Relaxed structures from a DFT study of these cases:
- C on Si's site with added H near the interface of SiO2 on the polar faces of 4H-SiC
- C on Si's site near the interface of SiO2 on the polar faces of 4H-SiC

They can include metastable forms and reference structures, such as a clean host or a free molecule. Learned potentials proposed many of the starting structures, and made any amorphous part.

A periodic cell (C92H9O63Si119, net moment 1 μB), relaxed in r2SCAN:
283
Lattice="11.0972 0 0 -0.4268 11.089 0 -0.8096 0.6209 25.9901" pbc="T T T"
C 4.056 4.625 0.497
C 4.929 1.62 0.624
C 3.166 7.623 0.637
C 7.945 1.041 0.729
C 1.87 2.378 0.75
C 0.959 5.296 0.721
C 6.147 6.859 0.703
C 8.261 9.027 0.696
C 2.304 10.556 0.748
C 10.836 0.109 0.76
C 9.994 3.049 0.78
C 7.019 3.886 0.78
C 9.171 6.063 0.811
C 0.169 8.285 0.799
C 5.292 9.809 0.775
Si 3.617 2.887 1.21
Si 2.743 5.846 1.157
Si 6.58 2.17 1.341
Si 5.725 5.126 1.29
Si 7.841 7.32 1.345
Si 4.868 8.081 1.331
Si 1.882 8.815 1.333
Si 7.019 10.319 1.258
Si 4.021 11.037 1.345
Si 1.444 0.657 1.367
Si 0.588 3.575 1.373
Si 8.722 4.315 1.387
Si -0.239 6.581 1.428
Si 9.966 9.497 1.368
Si 9.617 1.363 1.485
C 2.728 5.837 3.122
C 6.572 2.148 3.232
C 3.598 2.892 3.151
C 5.707 5.107 3.194
C 7.856 7.315 3.232
C 4.858 8.069 3.217
C 1.881 8.802 3.226
C 7.013 10.31 3.187
C 4.013 11.032 3.231
C 1.444 0.666 3.253
C 9.578 1.386 3.326
C 0.594 3.605 3.259
C 8.714 4.353 3.264
C -0.244 6.567 3.286
C 9.977 9.518 3.255
Si 3.16 1.174 3.842
Si 5.285 3.381 3.833
Si 2.315 4.119 3.812
Si 4.424 6.335 3.816
Si 1.472 7.068 3.844
Si 6.571 8.568 3.829
Si 6.147 0.427 3.851
Si 0.185 1.893 3.915
Si 8.274 2.63 3.887
Si 10.422 4.84 3.89
Si 7.415 5.591 3.85
Si 9.56 7.801 3.882
Si 3.582 9.304 3.853
Si 0.595 10.024 3.87
Si 8.704 10.751 3.892
C 6.138 0.417 5.749
C 3.15 1.17 5.749
C 5.28 3.375 5.739
C 2.305 4.12 5.735
C 7.411 5.591 5.748
C 4.42 6.336 5.725
C 1.457 7.071 5.747
C 6.562 8.562 5.732
C 0.168 1.897 5.798
C 8.267 2.631 5.776
C 10.411 4.848 5.777
C 9.556 7.806 5.769
C 3.573 9.303 5.75
C 0.59 10.029 5.767
C 8.696 10.758 5.78
Si 1.449 0.666 6.397
Si 9.548 1.399 6.397
Si 6.553 2.137 6.377
Si 3.577 2.887 6.376
Si 0.601 3.625 6.394
Si 8.696 4.36 6.38
Si 5.696 5.102 6.353
Si 2.724 5.84 6.373
Si -0.252 6.577 6.378
Si 7.838 7.324 6.357
Si 4.849 8.066 6.352
Si 1.872 8.797 6.382
Si 9.982 9.532 6.392
Si 6.984 10.278 6.382
Si 4.002 11.027 6.377
C 5.686 5.1 8.244
C 7.829 7.33 8.24
C 4.84 8.067 8.242
C 1.44 0.669 8.291
C 9.541 1.401 8.284
C 6.546 2.13 8.27
C 3.57 2.881 8.278
C 0.592 3.627 8.29
C 8.691 4.361 8.268
C 2.709 5.841 8.274
C -0.262 6.581 8.267
C 1.861 8.797 8.277
C 9.977 9.537 8.28
C 6.976 10.282 8.272
C 3.993 11.026 8.274
Si 6.115 6.834 8.848
Si 7.834 0.913 8.92
Si 4.844 1.653 8.936
Si 1.869 2.396 8.927
Si 9.98 3.12 8.903
Si 6.965 3.857 8.856
Si 3.977 4.605 8.896
Si 1.005 5.351 8.928
Si 9.117 6.106 8.858
Si 3.141 7.566 8.901
Si 0.154 8.3 8.914
Si 8.261 9.055 8.881
Si 5.267 9.789 8.894
Si 2.292 10.523 8.912
Si -0.701 11.264 8.915
C 6.951 3.853 10.728
C 9.097 6.117 10.739
C 6.103 6.834 10.727
C 7.833 0.91 10.833
C 1.864 2.402 10.83
C 9.97 3.117 10.808
C 3.958 4.606 10.802
C 0.99 5.351 10.848
C 3.137 7.569 10.802
C 0.142 8.291 10.817
C 8.256 9.067 10.772
C 5.261 9.79 10.785
C 2.287 10.522 10.801
C -0.707 11.266 10.809
C 4.843 1.655 10.87
Si 8.661 4.376 11.257
Si 5.677 5.098 11.306
Si 7.799 7.352 11.316
Si 1.433 0.667 11.419
Si 4.845 8.072 11.409
Si 1.855 8.8 11.427
Si 9.968 9.539 11.426
Si 6.96 10.266 11.433
Si 9.538 1.391 11.48
Si 6.572 2.149 11.467
Si 3.556 2.896 11.504
Si 0.575 3.617 11.474
Si 2.705 5.86 11.463
Si -0.316 6.568 11.46
Si 3.983 10.997 11.472
C 8.609 4.442 13.086
C 5.677 5.093 13.186
C 7.663 7.469 13.244
C 1.443 0.663 13.271
C 4.99 8.106 13.303
C 1.86 8.795 13.298
C 9.968 9.53 13.309
C 6.917 10.115 13.318
C 9.532 1.375 13.423
C 6.614 2.141 13.397
C 0.557 3.603 13.387
C 2.73 5.897 13.374
C -0.391 6.544 13.393
C 3.985 10.982 13.389
C 3.564 2.922 13.474
Si 7.353 5.678 13.472
C 6.513 8.556 13.701
Si 4.513 6.372 13.903
Si 1.358 7.104 13.944
Si 9.431 7.842 13.921
Si 0.59 10.032 13.908
Si 6.13 0.372 13.98
Si 3.132 1.137 13.969
Si 0.187 1.84 14.011
Si 8.364 2.774 13.978
Si 5.341 3.398 13.952
Si 10.245 4.748 13.952
Si 3.572 9.218 14.014
Si 8.634 10.678 13.986
Si 2.23 4.202 14.055
H 6.525 8.515 14.792
C 9.307 3.798 15.32
H 1.227 7.192 15.395
O 5.644 3.707 15.538
O 4.862 6.202 15.502
O 9.175 7.906 15.518
O 0.651 10.19 15.548
O 6.057 0.496 15.582
O 2.946 1.005 15.593
O 3.376 8.923 15.615
O 8.613 10.462 15.613
O 0.425 1.628 15.659
O 1.964 4.489 15.662
Si 1.532 0.516 16.248
H 9.175 3.964 16.383
Si 5.25 4.963 16.499
Si 8.422 9.047 16.451
O 6.894 8.686 16.73
Si 6.273 0.899 17.135
H 10.406 1.721 17.071
Si 2.448 5.136 17.092
O 2.535 6.744 17.059
Si 3.206 8.238 17.114
O 7.494 1.963 17.267
O 3.932 4.546 17.323
O 6.334 5.308 17.629
O 4.927 1.647 17.667
O 4.675 8.159 17.713
O 1.266 11.481 17.836
O 10.03 1.494 17.932
O 9.228 9.005 17.854
O 6.202 10.671 17.941
O 2.163 9.087 18.017
O 1.581 4.585 18.335
Si 5.955 9.052 18.28
Si 8.656 2.189 18.377
O 8.86 3.802 18.521
O 9.144 6.479 18.712
Si 1.615 10.304 18.942
Si 8.659 8.01 19.019
Si 4.64 2.263 19.145
O 7.064 8.165 19.146
Si 5.965 5.104 19.245
O 3.069 2.613 19.329
O 5.517 3.569 19.453
Si 8.814 5.101 19.492
Si 1.952 3.712 19.67
H 4.938 6.041 19.687
O 5.089 9.517 19.71
O 8.209 1.504 19.771
O 0.249 10.041 19.756
O 7.325 5.271 20.101
O 2.725 10.642 20.071
O 5.141 1.146 20.185
O 0.592 3.006 20.195
O 9.333 8.47 20.405
Si 4.326 10.674 20.462
O 9.856 4.858 20.698
O 2.474 4.689 20.884
Si -0.851 9.702 20.884
Si 8.732 1.158 21.257
Si -0.45 3.585 21.308
O 9.302 10.964 21.269
O 9.615 2.438 21.738
O 1.068 6.714 21.784
O 4.711 10.579 22.056
O 7.433 0.95 22.221
Si 1.681 5.262 22.181
O -0.107 9.109 22.206
O 0.469 4.205 22.515
Si 0.224 7.654 22.797
Si 5.668 11.49 22.988
O 9.974 6.824 23.215
O 2.566 5.506 23.515
O 5.175 1.498 23.736
O 8.818 4.47 24.093
O 1.158 7.857 24.113
O 4.165 3.686 24.226
O 9.736 2.035 24.327
O 5.1 5.987 24.321
O 3.942 8.186 24.28
O 6.68 8.244 24.287
O 2.37 10.106 24.328
O 8.715 10.367 24.338
O 6.169 10.663 24.286
O -0.01 11.263 24.33
O 2.615 1.587 24.362
Si 9.583 5.885 24.462
Si 3.707 5.159 24.603
Si 4.094 2.174 24.706
Si 5.324 7.513 24.821
Si 2.448 8.556 24.779
Si 7.31 9.675 24.825
Si 1.492 11.321 24.89
Si 9.62 11.63 24.883
Si 8.769 3.131 25.037
O 7.402 2.163 25.32
O -0.11 5.641 25.288
O 8.543 6.766 25.355
H 0.973 3.009 25.645
H 6.241 4.497 25.676
H -0.664 8.858 25.693
H 4.457 10.438 25.671

A periodic cell (C92H9O63Si119, charge -1), relaxed in r2SCAN:
283
Lattice="11.0972 0 0 -0.4268 11.089 0 -0.8096 0.6209 25.9901" pbc="T T T"
C 4.056 4.632 0.501
C 4.929 1.631 0.641
C 3.163 7.621 0.619
C 7.956 1.039 0.731
C 0.967 5.298 0.722
C 6.152 6.86 0.694
C 8.27 9.025 0.695
C 10.846 0.109 0.757
C 1.881 2.379 0.753
C 10.009 3.048 0.779
C 7.028 3.887 0.772
C 9.178 6.064 0.807
C 0.177 8.286 0.796
C 5.299 9.813 0.776
C 2.313 10.558 0.752
Si 3.622 2.895 1.231
Si 2.748 5.85 1.168
Si 6.592 2.172 1.346
Si 5.733 5.126 1.292
Si 7.848 7.318 1.347
Si 4.871 8.082 1.328
Si 1.89 8.815 1.338
Si 7.028 10.318 1.267
Si 1.454 0.659 1.375
Si 0.601 3.576 1.38
Si 8.733 4.315 1.386
Si -0.231 6.582 1.431
Si 9.977 9.497 1.373
Si 4.029 11.04 1.358
Si 9.628 1.362 1.491
C 2.746 5.839 3.12
C 6.59 2.148 3.231
C 3.616 2.895 3.157
C 5.724 5.108 3.19
C 7.87 7.316 3.228
C 4.873 8.068 3.21
C 1.9 8.802 3.224
C 7.029 10.309 3.186
C 4.03 11.033 3.235
C 1.464 0.666 3.253
C 9.597 1.385 3.324
C 0.613 3.606 3.256
C 8.731 4.353 3.257
C -0.227 6.569 3.282
C 9.994 9.518 3.252
Si 5.306 3.383 3.844
Si 2.336 4.121 3.82
Si 4.444 6.337 3.823
Si 1.491 7.069 3.849
Si 6.587 8.568 3.835
Si 6.166 0.426 3.861
Si 3.18 1.175 3.856
Si 0.205 1.892 3.92
Si 8.293 2.63 3.892
Si 10.44 4.841 3.891
Si 7.434 5.591 3.855
Si 9.577 7.802 3.887
Si 3.602 9.304 3.863
Si 0.614 10.024 3.877
Si 8.721 10.749 3.898
C 5.31 3.377 5.743
C 2.337 4.119 5.729
C 7.438 5.594 5.743
C 4.449 6.339 5.724
C 1.488 7.07 5.742
C 6.585 8.563 5.732
C 6.166 0.415 5.751
C 3.181 1.169 5.755
C 0.195 1.894 5.792
C 8.292 2.631 5.77
C 10.437 4.846 5.767
C 9.58 7.806 5.766
C 3.603 9.301 5.753
C 0.616 10.028 5.766
C 8.719 10.754 5.776
Si 1.478 0.666 6.406
Si 9.572 1.394 6.396
Si 6.583 2.134 6.389
Si 3.609 2.889 6.391
Si 0.633 3.625 6.387
Si 8.723 4.361 6.383
Si 5.726 5.108 6.367
Si 2.757 5.838 6.382
Si -0.223 6.576 6.376
Si 7.86 7.326 6.368
Si 4.88 8.064 6.374
Si 1.902 8.797 6.387
Si 10.006 9.531 6.402
Si 7.011 10.276 6.401
Si 4.034 11.023 6.395
C 5.725 5.109 8.246
C -0.221 6.581 8.246
C 7.857 7.334 8.238
C 1.478 0.671 8.289
C 9.569 1.394 8.265
C 6.581 2.123 8.27
C 3.612 2.884 8.286
C 0.636 3.626 8.261
C 8.725 4.362 8.257
C 2.752 5.835 8.271
C 4.88 8.061 8.262
C 1.9 8.799 8.268
C 10.008 9.539 8.279
C 7.011 10.278 8.287
C 4.033 11.018 8.287
Si 9.153 6.122 8.849
Si 7.871 0.908 8.943
Si 1.907 2.403 8.933
Si 10.03 3.11 8.87
Si 6.99 3.856 8.857
Si 4.031 4.608 8.925
Si 1.044 5.346 8.917
Si 6.162 6.831 8.901
Si 3.175 7.561 8.908
Si 0.193 8.301 8.903
Si 8.294 9.047 8.914
Si 5.308 9.78 8.934
Si 2.33 10.522 8.921
Si -0.666 11.272 8.916
Si 4.881 1.649 8.953
C 10.036 3.104 10.73
C 6.982 3.843 10.706
C 9.146 6.138 10.698
C 1.907 2.417 10.833
C 4.038 4.61 10.827
C 1.038 5.343 10.818
C 6.161 6.834 10.791
C 3.166 7.557 10.793
C 0.191 8.296 10.781
C 8.307 9.051 10.795
C 5.312 9.77 10.831
C 2.329 10.523 10.805
C -0.663 11.291 10.796
C 7.876 0.902 10.858
C 4.881 1.645 10.877
Si 8.722 4.373 11.135
Si 1.477 0.682 11.419
Si 5.774 5.097 11.41
Si -0.266 6.572 11.421
Si 7.868 7.335 11.439
Si 4.864 8.044 11.447
Si 1.888 8.795 11.419
Si 10.032 9.557 11.4
Si 9.586 1.428 11.486
Si 6.61 2.149 11.479
Si 3.604 2.902 11.51
Si 0.596 3.627 11.472
Si 2.75 5.838 11.455
Si 7.03 10.24 11.493
Si 4.029 10.985 11.494
C 8.718 4.396 12.859
C 10.094 9.601 13.236
C 1.503 0.699 13.273
C 5.816 5.077 13.29
C -0.281 6.557 13.31
C 7.909 7.395 13.332
C 4.757 7.999 13.323
C 1.866 8.793 13.289
C 9.598 1.47 13.446
C 6.638 2.133 13.409
C 0.56 3.636 13.421
C 2.763 5.837 13.353
C 7.104 10.158 13.386
C 4.032 10.957 13.414
C 3.597 2.921 13.466
H 5.734 8.309 13.687
Si 7.622 5.524 13.846
Si 8.365 2.902 13.904
Si 10.194 4.834 13.872
Si 4.521 6.277 13.917
Si 1.414 7.068 13.898
Si 9.604 7.904 13.871
Si 0.648 10.063 13.875
Si 3.191 1.149 13.969
Si 0.231 1.884 14.001
Si 5.367 3.393 13.975
Si 2.242 4.19 14.044
Si 3.524 9.194 14.022
Si 8.78 10.74 13.954
Si 5.782 11.417 13.988
C 7.559 8.772 14.094
C 8.721 4.443 15.177
H 1.293 7.135 15.348
O 9.7 7.949 15.515
O 7.068 8.584 15.463
O 0.718 10.226 15.527
O 6.055 0.4 15.6
O 2.985 1.052 15.604
O 5.513 3.613 15.611
O 4.755 6.151 15.554
O 8.848 10.606 15.607
O 0.449 1.671 15.666
O 2.006 4.473 15.67
O 3.324 8.932 15.651
Si 8.571 9.033 16.023
Si 1.557 0.559 16.217
H 8.714 4.479 16.263
Si 5.18 4.912 16.518
Si 6.23 0.734 17.148
H 10.383 1.676 17.08
Si 2.406 5.125 17.104
O 2.443 6.741 17.124
Si 3.082 8.238 17.106
O 7.454 1.777 17.31
O 3.886 4.561 17.428
O 6.275 5.285 17.648
O 8.739 8.959 17.631
O 1.677 0.426 17.823
O 4.896 1.453 17.753
O 4.543 8.176 17.789
O 6.085 10.406 17.892
O 10.026 1.532 17.97
O 2.098 9.102 18.068
O 1.508 4.566 18.335
Si 8.609 2.152 18.373
O 8.725 3.774 18.508
Si 5.59 9.053 18.634
O 8.967 6.481 18.669
Si 8.406 7.997 18.865
Si 1.497 10.333 18.927
O 6.793 8.05 19.027
Si 4.577 2.213 19.149
Si 5.893 5.043 19.242
O 3.013 2.595 19.306
O 5.506 3.485 19.421
Si 8.711 5.085 19.46
O 0.084 10.043 19.648
Si 1.895 3.695 19.657
H 4.841 5.932 19.727
O 8.152 1.467 19.774
O 4.872 9.531 19.994
O 7.24 5.241 20.122
O 0.541 2.987 20.205
O 9.063 8.599 20.21
O 2.528 10.669 20.159
O 4.998 1.155 20.293
O 9.809 4.868 20.625
Si 4.079 10.755 20.662
Si 10.088 9.698 20.782
O 2.436 4.651 20.885
Si 8.667 1.17 21.267
Si -0.515 3.603 21.283
O 9.244 10.984 21.296
O 9.526 2.475 21.725
O 1.05 6.704 21.749
O -0.251 9.024 22.054
O 7.354 0.937 22.213
Si 1.646 5.252 22.172
O 4.525 10.665 22.222
O 0.401 4.226 22.493
Si 0.184 7.644 22.743
Si 5.624 11.526 23.061
O 9.96 6.797 23.196
O 2.523 5.516 23.511
O 5.217 1.571 23.828
O 1.131 7.928 24.035
O 8.829 4.46 24.096
O 4.101 3.7 24.219
O 9.763 2.032 24.315
O 5.075 5.989 24.307
O 3.928 8.178 24.263
O 6.669 8.248 24.275
O 2.386 10.117 24.331
O 8.706 10.374 24.33
O 6.159 10.657 24.304
O -0.004 11.237 24.328
O 2.618 1.583 24.363
Si 9.588 5.878 24.466
Si 3.672 5.177 24.606
Si 4.072 2.204 24.747
Si 5.314 7.512 24.817
Si 2.433 8.56 24.76
Si 7.311 9.671 24.833
Si 1.496 11.319 24.901
Si 9.629 11.625 24.883
Si 8.795 3.122 25.042
O 7.441 2.142 25.321
O -0.096 5.667 25.28
O 8.544 6.764 25.347
H 0.99 3.012 25.648
H 6.25 4.494 25.668
H -0.652 8.86 25.69
H 4.457 10.445 25.673

A periodic cell (C92H9O63Si119, charge -1), relaxed in r2SCAN:
283
Lattice="11.0972 0 0 -0.4268 11.089 0 -0.8096 0.6209 25.9901" pbc="T T T"
C 4.062 4.626 0.501
C 4.932 1.628 0.643
C 3.17 7.614 0.615
C 7.966 1.03 0.728
C 0.975 5.291 0.721
C 6.16 6.852 0.69
C 8.278 9.016 0.692
C 10.854 0.1 0.754
C 1.89 2.371 0.753
C 10.02 3.04 0.777
C 7.037 3.879 0.767
C 9.186 6.055 0.807
C 0.186 8.277 0.794
C 5.306 9.806 0.775
C 2.32 10.55 0.752
Si 3.628 2.889 1.234
Si 2.756 5.843 1.169
Si 6.6 2.164 1.341
Si 5.742 5.119 1.288
Si 7.856 7.31 1.345
Si 4.879 8.074 1.325
Si 1.898 8.807 1.337
Si 7.037 10.31 1.266
Si 1.463 0.65 1.375
Si 0.611 3.568 1.379
Si 8.742 4.305 1.384
Si -0.222 6.574 1.43
Si 9.986 9.487 1.37
Si 4.037 11.033 1.357
Si 9.638 1.353 1.488
C 2.757 5.832 3.119
C 6.601 2.138 3.226
C 3.626 2.887 3.158
C 5.735 5.099 3.186
C 7.882 7.306 3.225
C 4.883 8.06 3.207
C 1.911 8.793 3.223
C 10.006 9.508 3.249
C 7.041 10.299 3.183
C 4.041 11.025 3.234
C 1.474 0.656 3.253
C 9.609 1.375 3.321
C 0.626 3.597 3.255
C 8.743 4.343 3.254
C -0.214 6.559 3.28
Si 5.317 3.374 3.84
Si 2.348 4.115 3.821
Si 7.445 5.581 3.85
Si 4.456 6.329 3.821
Si 1.505 7.06 3.849
Si 6.598 8.558 3.833
Si 6.178 0.416 3.858
Si 3.191 1.167 3.855
Si 0.217 1.883 3.918
Si 8.306 2.618 3.886
Si 10.453 4.831 3.888
Si 9.589 7.791 3.884
Si 3.613 9.295 3.862
Si 0.626 10.013 3.877
Si 8.733 10.737 3.895
C 6.179 0.404 5.747
C 5.323 3.367 5.737
C 2.354 4.115 5.729
C 7.452 5.58 5.737
C 4.465 6.33 5.722
C 1.506 7.061 5.74
C 6.6 8.551 5.729
C 3.193 1.161 5.754
C 0.209 1.885 5.79
C 8.306 2.615 5.761
C 10.453 4.836 5.763
C 9.596 7.793 5.762
C 3.617 9.291 5.753
C 0.632 10.016 5.768
C 8.734 10.74 5.772
Si 1.49 0.656 6.406
Si 9.587 1.379 6.39
Si 6.597 2.123 6.381
Si 3.623 2.882 6.389
Si 0.651 3.617 6.384
Si 8.738 4.344 6.371
Si 5.741 5.097 6.363
Si 2.775 5.834 6.388
Si -0.202 6.565 6.371
Si 7.877 7.312 6.362
Si 4.895 8.054 6.373
Si 1.919 8.785 6.393
Si 10.021 9.516 6.401
Si 7.025 10.264 6.397
Si 4.046 11.014 6.393
C 8.745 4.337 8.239
C 5.741 5.098 8.24
C -0.192 6.569 8.241
C 7.88 7.313 8.23
C 1.488 0.659 8.289
C 9.585 1.373 8.257
C 6.595 2.113 8.258
C 3.626 2.878 8.283
C 0.66 3.618 8.257
C 2.777 5.835 8.283
C 4.901 8.053 8.26
C 1.921 8.785 8.278
C 10.024 9.519 8.279
C 7.026 10.264 8.282
C 4.045 11.012 8.282
Si 7.006 3.844 8.848
Si 9.186 6.091 8.821
Si 7.881 0.899 8.932
Si 4.896 1.644 8.946
Si 1.924 2.389 8.931
Si 10.055 3.088 8.852
Si 4.05 4.601 8.928
Si 1.072 5.336 8.922
Si 6.178 6.82 8.892
Si 3.208 7.562 8.935
Si 0.213 8.287 8.913
Si 8.308 9.028 8.909
Si 5.319 9.774 8.927
Si 2.341 10.512 8.921
Si -0.654 11.249 8.915
C 10.074 3.067 10.704
C 7.001 3.834 10.695
C 9.201 6.081 10.657
C 7.881 0.897 10.843
C 1.923 2.397 10.832
C 4.059 4.608 10.831
C 1.082 5.333 10.83
C 6.187 6.821 10.775
C 3.222 7.574 10.841
C 0.212 8.28 10.801
C 8.304 9.015 10.794
C 5.311 9.784 10.816
C 2.331 10.518 10.8
C -0.662 11.251 10.801
C 4.891 1.651 10.862
Si 8.756 4.324 11.106
Si 1.476 0.662 11.418
Si 5.794 5.091 11.408
Si -0.233 6.543 11.417
Si 7.916 7.252 11.357
Si 1.916 8.799 11.45
Si 10.017 9.518 11.412
Si 9.591 1.399 11.459
Si 6.612 2.147 11.486
Si 3.617 2.9 11.51
Si 0.623 3.609 11.463
Si 2.799 5.854 11.479
Si 4.946 8.071 11.504
Si 7.013 10.24 11.469
Si 4.019 11.007 11.484
C 8.781 4.266 12.826
C 8.017 7.108 13.198
C 1.458 0.673 13.272
C 5.847 5.091 13.291
C -0.246 6.513 13.325
C 1.898 8.817 13.32
C 10.007 9.529 13.283
C 6.933 10.237 13.345
C 9.569 1.407 13.421
C 6.605 2.165 13.408
C 0.59 3.613 13.414
C 2.846 5.903 13.382
C 5.016 8.185 13.44
C 3.968 11.031 13.374
C 3.589 2.94 13.469
H 7.221 7.731 13.58
Si 7.684 5.364 13.784
Si 9.595 7.776 13.847
Si 8.352 2.826 13.883
Si 10.22 4.76 13.859
Si 4.656 6.395 13.944
Si 1.458 7.094 13.909
Si 0.612 10.035 13.9
Si 8.67 10.729 13.904
Si 6.108 0.348 14.015
Si 3.142 1.171 13.953
Si 0.208 1.857 13.99
Si 5.361 3.42 13.981
Si 2.278 4.223 14.046
Si 3.631 9.28 14.065
C 6.034 9.228 14.193
C 8.747 4.356 15.15
H 1.27 7.166 15.354
O 6.733 8.68 15.37
O 9.333 7.917 15.457
O 8.634 10.508 15.538
O 5.992 0.583 15.619
O 2.933 1.055 15.591
O 5.499 3.653 15.62
O 4.826 6.211 15.582
O 0.653 10.22 15.551
O 0.395 1.661 15.659
O 1.999 4.505 15.667
O 3.309 8.992 15.678
Si 8.227 8.996 15.994
Si 1.513 0.561 16.217
H 8.72 4.409 16.235
Si 5.186 4.949 16.535
H 10.347 1.746 17.08
Si 2.392 5.17 17.099
O 2.418 6.785 17.112
Si 3.059 8.283 17.117
Si 6.164 0.795 17.179
O 7.389 1.83 17.378
O 3.873 4.617 17.429
O 8.447 8.907 17.578
O 6.264 5.3 17.69
O 1.639 0.455 17.824
O 4.828 1.486 17.804
O 4.509 8.19 17.817
O 6.01 10.439 17.891
O 9.975 1.557 17.955
O 2.082 9.142 18.095
O 1.483 4.621 18.328
Si 8.575 2.183 18.407
O 8.703 3.802 18.565
O 8.875 6.514 18.716
Si 5.515 9.101 18.67
Si 8.275 8.014 18.898
Si 1.462 10.374 18.939
Si 4.508 2.256 19.188
O 6.68 8.086 19.16
O 2.94 2.625 19.304
Si 5.84 5.077 19.277
O 5.429 3.529 19.462
Si 8.651 5.115 19.512
O 0.04 10.075 19.636
Si 1.843 3.743 19.652
H 4.794 5.983 19.74
O 8.143 1.472 19.8
O 4.772 9.602 20
O 0.476 3.058 20.192
O 7.181 5.254 20.175
O 9.006 8.684 20.164
O 2.453 10.734 20.197
O 4.92 1.221 20.356
O 9.754 4.926 20.679
Si 4.005 10.817 20.702
Si 10.056 9.732 20.779
O 2.41 4.676 20.885
Si 8.655 1.196 21.295
Si -0.556 3.653 21.303
O 9.246 11.021 21.333
O 9.494 2.516 21.745
O 1.042 6.724 21.749
O -0.289 9.021 22.032
O 7.339 0.948 22.23
Si 1.635 5.274 22.18
O 4.489 10.693 22.249
O 0.386 4.254 22.505
Si 0.169 7.659 22.74
Si 5.612 11.533 23.079
O 9.954 6.803 23.201
O 2.519 5.537 23.514
O 5.23 1.584 23.859
O 1.119 7.954 24.027
O 8.842 4.453 24.096
O 4.071 3.698 24.21
O 9.783 2.025 24.314
O 5.078 5.978 24.306
O 3.929 8.164 24.259
O 6.673 8.239 24.27
O 2.404 10.115 24.335
O 8.705 10.371 24.326
O 6.154 10.644 24.303
O 0.003 11.215 24.329
O 2.616 1.575 24.363
Si 9.594 5.874 24.466
Si 3.667 5.178 24.605
Si 4.064 2.207 24.755
Si 5.318 7.503 24.813
Si 2.436 8.556 24.756
Si 7.313 9.664 24.83
Si 1.502 11.309 24.902
Si 9.637 11.615 24.882
Si 8.811 3.113 25.041
O 7.462 2.126 25.318
O -0.087 5.667 25.277
O 8.547 6.754 25.348
H 1 3.004 25.648
H 6.26 4.487 25.662
H -0.642 8.85 25.689
H 4.464 10.439 25.673
